Relaxed surfaces of NbZr8C6Pb3 (P63/mcm)

Miller indices refer to the conventional cell with roughly a = 5.8 Å, c = 19.9 Å. A slab's termination, or an adsorbate's site, needn't be the most stable one. Unless it was free, the lattice is the bulk crystal's, which may come from another functional.

A (0001) slab (12 C, 2 Nb, 6 Pb and 16 Zr atoms), relaxed in r2SCAN with the first 15 atoms held:
36
Lattice="5.847 0 0 -2.9235 5.0637 0 0 0 32.5625" pbc="T T F"
Nb 0 0 12.517
Zr 2.924 1.688 12.517
Zr 0 3.376 12.517
C 3.917 0 13.876
C 0.965 1.672 13.876
C -1.958 3.392 13.876
Zr 1.955 0 15.028
Zr -0.977 1.693 15.028
Zr 1.946 3.371 15.028
Pb 0 0 17.535
Pb 2.924 1.688 17.535
Pb 0 3.376 17.535
Zr 1.955 0 20.042
Zr -0.977 1.693 20.042
Zr 1.946 3.371 20.042
Pb 2.924 1.688 7.213
Pb 0 3.376 7.213
Pb 0 0 7.371
Zr 3.892 0 9.994
Zr 0.977 1.693 9.994
Zr -1.946 3.371 9.994
C 1.924 0 11.154
C -0.962 1.667 11.154
C 1.961 3.397 11.154
C 3.919 0 21.187
C 0.964 1.67 21.187
C -1.96 3.394 21.187
Nb 0 0 22.538
Zr 2.924 1.688 22.544
Zr 0 3.376 22.544
C 1.933 0 23.933
C -0.967 1.674 23.933
C 1.957 3.39 23.933
Zr 3.903 0 25.051
Zr 0.972 1.683 25.051
Zr -1.952 3.38 25.051
